Relaxed structures: Fm-3m Rh2P(110) on P-4m2 CdZnTe2(100) [zincblende (110)]

4 cells of Rh2P(110) on 3 of CdZnTe2(100), with [1-10] along [011]; the film is strained by +0.5% and −1.3% in the plane and +0.4% along its normal. The learned potential PET-MAD placed the film on the substrate, for up to three pairs of terminations. DFT then relaxed up to 6 Å on each side of the interface, with the rest of the substrate held and the rest of the film rigid, and the same atoms of each slab alone.

The interface (15 Cd, 24 P, 48 Rh, 30 Te and 15 Zn atoms), relaxed in r2SCAN+rVV10:
132
Lattice="4.4305 6.3806 0 -8.861 6.3806 0 0 0 46.08" pbc="T T F"
Te -2.219 4.465 7.139
Te 2.211 4.465 7.139
Te -2.219 10.846 7.139
Cd -4.434 5.92 7.858
Cd -0.004 5.92 7.858
Cd -4.434 12.3 7.858
Zn -2.218 3.23 9.445
Zn 2.213 3.23 9.445
Zn -2.218 9.61 9.445
Te -0.003 1.747 9.504
Te -4.434 8.128 9.504
Te -0.003 8.128 9.504
Cd 0 0 11.708
Te -2.215 4.653 11.708
Te 2.215 4.653 11.708
Cd -4.43 6.381 11.708
Cd 0 6.381 11.708
Te -2.215 11.034 11.708
Te 0 1.727 13.924
Zn -2.215 3.19 13.924
Zn 2.215 3.19 13.924
Te -4.431 8.108 13.924
Te 0 8.108 13.924
Zn -2.215 9.571 13.924
Cd 0 0 16.139
Te -2.215 4.653 16.139
Te 2.215 4.653 16.139
Cd -4.43 6.381 16.139
Cd 0 6.381 16.139
Te -2.215 11.034 16.139
Te 0 1.727 18.354
Zn -2.215 3.19 18.354
Zn 2.215 3.19 18.354
Te -4.431 8.108 18.354
Te 0 8.108 18.354
Zn -2.215 9.571 18.354
Cd 0 0 20.569
Te -2.215 4.653 20.569
Te 2.215 4.653 20.569
Cd -4.43 6.381 20.569
Cd 0 6.381 20.569
Te -2.215 11.034 20.569
Zn -2.13 3.062 22.657
Te 0.007 8.172 22.719
Zn 2.173 3.247 22.849
Te -4.487 8.135 22.77
Zn -2.264 9.593 22.803
Te 0.046 1.627 22.878
Te -2.077 4.83 24.571
Cd -4.555 6.171 24.741
Cd 0.231 6.364 24.836
Te -2.356 10.967 25.062
Te 2.219 4.484 25.246
Cd 4.288 6.383 25.203
Te 0.378 8.424 26.794
Zn -2.276 4.186 27.05
Te -3.712 7.215 27.201
Zn -2.187 9.431 27.262
Te -0.492 1.565 27.691
Zn 1.597 4.801 28.034
Rh 1.54 7.266 29.009
Rh -0.66 4.038 29.119
Rh -2.869 5.637 29.144
Rh 1.541 2.447 29.242
Rh 3.764 5.681 29.224
Rh -5.132 7.255 29.316
Rh -0.647 8.811 29.29
P -5.072 9.625 29.334
P -7.248 6.391 29.393
P -0.694 6.425 29.38
Rh -2.937 10.489 29.389
P -2.929 3.315 29.483
Rh -1.756 2.427 31.22
P 0.471 3.231 31.185
Rh 2.691 4.05 31.211
Rh 0.486 5.631 31.168
P 2.689 6.44 31.167
P -3.967 6.453 31.225
P -1.771 9.627 31.224
Rh 0.471 0.846 31.253
Rh -3.981 4.091 31.289
Rh -6.161 5.653 31.304
Rh -1.768 7.226 31.252
Rh -3.976 8.808 31.273
Rh -0.639 4.05 33.15
Rh 1.566 2.46 33.176
P -2.858 3.243 33.205
Rh -2.856 5.645 33.195
Rh 3.769 5.641 33.18
P -7.294 6.439 33.209
P -0.638 6.428 33.182
Rh -5.069 7.246 33.209
Rh 1.566 7.223 33.163
Rh -0.65 8.825 33.177
P -5.085 9.635 33.194
Rh -2.862 10.421 33.189
Rh 0.465 0.856 35.139
Rh -1.759 2.45 35.138
P 0.46 3.25 35.132
Rh -3.966 4.046 35.139
Rh 2.68 4.046 35.139
Rh -6.19 5.641 35.138
Rh 0.456 5.641 35.138
P -3.97 6.44 35.132
P 2.676 6.44 35.132
Rh -1.751 7.237 35.139
Rh -3.974 8.831 35.138
P -1.755 9.631 35.132
Rh 1.566 2.446 37.056
P -2.864 3.249 37.098
Rh -0.651 4.051 37.055
Rh -2.864 5.636 37.056
Rh 3.782 5.636 37.056
P -7.295 6.439 37.098
P -0.649 6.439 37.098
Rh -5.082 7.242 37.055
Rh 1.564 7.242 37.055
Rh -0.649 8.827 37.056
P -5.079 9.629 37.098
Rh -2.866 10.432 37.055
Rh 0.468 0.857 38.976
Rh -1.759 2.446 38.972
P 0.46 3.251 38.951
Rh -3.962 4.047 38.976
Rh 2.683 4.047 38.976
Rh -6.189 5.636 38.972
Rh 0.457 5.636 38.972
P -3.97 6.442 38.951
P 2.676 6.442 38.951
Rh -1.747 7.238 38.976
Rh -3.974 8.826 38.972
P -1.755 9.632 38.951

The strained slab of Fm-3m Rh2P(110) alone (24 P and 48 Rh atoms), relaxed in r2SCAN+rVV10:
72
Lattice="4.4305 6.3806 0 -8.861 6.3806 0 0 0 23.04" pbc="T T F"
Rh 1.552 2.452 6.684
P -2.866 3.25 6.697
Rh -0.64 4.049 6.683
Rh -2.879 5.643 6.684
Rh 3.767 5.643 6.684
P -7.297 6.441 6.698
P -0.651 6.441 6.698
Rh -5.07 7.239 6.683
Rh 1.575 7.239 6.683
Rh -0.664 8.833 6.684
P -5.082 9.631 6.698
Rh -2.855 10.429 6.683
Rh 0.458 0.86 8.607
Rh -1.759 2.45 8.606
P 0.457 3.251 8.579
Rh -3.973 4.051 8.607
Rh 2.673 4.05 8.607
Rh -6.189 5.64 8.606
Rh 0.457 5.64 8.606
P -3.974 6.441 8.579
P 2.672 6.441 8.579
Rh -1.758 7.241 8.607
Rh -3.974 8.83 8.606
P -1.759 9.631 8.579
Rh 1.559 2.454 10.542
P -2.866 3.25 10.542
Rh -0.645 4.046 10.542
Rh -2.871 5.644 10.542
Rh 3.774 5.644 10.542
P -7.296 6.44 10.543
P -0.651 6.44 10.542
Rh -5.076 7.236 10.541
Rh 1.57 7.236 10.542
Rh -0.656 8.835 10.542
P -5.081 9.631 10.543
Rh -2.861 10.427 10.542
Rh 0.462 0.857 12.491
Rh -1.762 2.452 12.49
P 0.457 3.251 12.484
Rh -3.969 4.048 12.491
Rh 2.677 4.048 12.491
Rh -6.193 5.642 12.49
Rh 0.453 5.642 12.49
P -3.973 6.442 12.484
P 2.673 6.442 12.484
Rh -1.754 7.238 12.491
Rh -3.978 8.832 12.49
P -1.758 9.632 12.484
Rh 1.563 2.447 14.408
P -2.867 3.25 14.45
Rh -0.654 4.053 14.407
Rh -2.867 5.638 14.408
Rh 3.779 5.638 14.408
P -7.298 6.441 14.45
P -0.652 6.441 14.45
Rh -5.085 7.243 14.407
Rh 1.561 7.243 14.407
Rh -0.652 8.828 14.408
P -5.082 9.631 14.45
Rh -2.87 10.433 14.407
Rh 0.465 0.859 16.328
Rh -1.762 2.447 16.324
P 0.457 3.253 16.303
Rh -3.965 4.049 16.328
Rh 2.68 4.049 16.328
Rh -6.192 5.637 16.324
Rh 0.454 5.637 16.324
P -3.973 6.443 16.303
P 2.672 6.443 16.303
Rh -1.75 7.239 16.328
Rh -3.977 8.828 16.324
P -1.758 9.633 16.303
